Relaxed crystal structures

Cs2NbVBr6 (P-3m1), relaxed in r2SCAN+U+rVV10:
{"group": "P-3m1", "cell": {"a": 7.516, "c": 6.581}, "sites": [["Cs", "2d", "1/3", "2/3", 0.7429], ["V", "1a", 0, 0, 0], ["Nb", "1b", 0, 0, 0.5], ["Br", "6i", 0.164, 0.328, 0.2423]]}

Cs2TaVBr6 (P-3m1), relaxed in r2SCAN+U+rVV10:
{"group": "P-3m1", "cell": {"a": 7.606, "c": 6.144}, "sites": [["Cs", "2d", "1/3", "2/3", 0.7455], ["V", "1a", 0, 0, 0], ["Ta", "1b", 0, 0, 0.5], ["Br", "6i", 0.1657, 0.3314, 0.2468]]}
